Relaxed surfaces of CuGaTe2 (I-42d)

Miller indices refer to the conventional cell with roughly a = 6.0 Å, c = 12.0 Å. A slab's termination, or an adsorbate's site, needn't be the most stable one. Unless it was free, the lattice is the bulk crystal's, which may come from another functional.

A (110) slab with H added as an adsorbate (Cu4Ga4HTe8, net moment 0.7 μB), relaxed in r2SCAN with the first 8 atoms held:
17
Lattice="7.3697 0 0 -2.4344 6.956 0 0 0 20.7525" pbc="T T F"
Te 2.456 6.053 5.619
Te 0.037 2.599 5.834
Ga 7.022 0.099 6.516
Cu 2.218 3.731 6.493
Cu 1.5 6.842 7.887
Te 3.758 2.486 8.031
Ga -1.134 3.425 8.042
Te -1.009 6.073 8.16
Te 2.607 6.056 10.076
Te 0.088 2.482 10.212
Ga 2.624 3.409 10.27
Cu -2.29 6.834 10.288
Cu 5.872 3.61 11.805
Ga 1.361 6.82 12.317
Te -1.13 6.021 12.373
Te 3.687 2.556 12.483
H 2.219 6.366 13.524

A (110) slab with H added as an adsorbate (Cu4Ga4HTe8, net moment 1 μB), relaxed in r2SCAN with the first 8 atoms held:
17
Lattice="7.3697 0 0 -2.4344 6.956 0 0 0 20.7525" pbc="T T F"
Te 2.456 6.053 5.619
Te 0.037 2.599 5.834
Ga 7.022 0.099 6.516
Cu 2.218 3.731 6.493
Cu 1.5 6.842 7.887
Te 3.758 2.486 8.031
Ga -1.134 3.425 8.042
Te -1.009 6.073 8.16
Te 2.587 6.061 10.115
Te 0.077 2.499 10.225
Cu -2.362 6.89 10.184
Ga 2.605 3.409 10.254
Cu 5.856 3.568 11.847
Te -1.016 5.993 12.201
Te 3.654 2.646 12.543
Ga 1.559 6.919 12.482
H -1.75 6.592 13.576

A (110) slab with H added as an adsorbate (Cu4Ga4HTe8, net moment 1 μB), relaxed in HSE06+D4 with the first 8 atoms held:
17
Lattice="7.3697 0 0 -2.4344 6.956 0 0 0 20.7525" pbc="T T F"
Te 2.456 6.053 5.619
Te 0.037 2.599 5.834
Ga 7.022 0.099 6.516
Cu 2.218 3.731 6.493
Cu 1.5 6.842 7.887
Te 3.758 2.486 8.031
Ga -1.134 3.425 8.042
Te -1.009 6.073 8.16
Te 2.62 6.04 10.047
Te 0.108 2.499 10.18
Ga 2.634 3.407 10.23
Cu -2.28 6.84 10.255
Cu 5.903 3.604 11.794
Te -1.009 6.014 12.248
Ga 1.459 6.894 12.274
Te 3.682 2.581 12.447
H 2.3 6.405 13.486
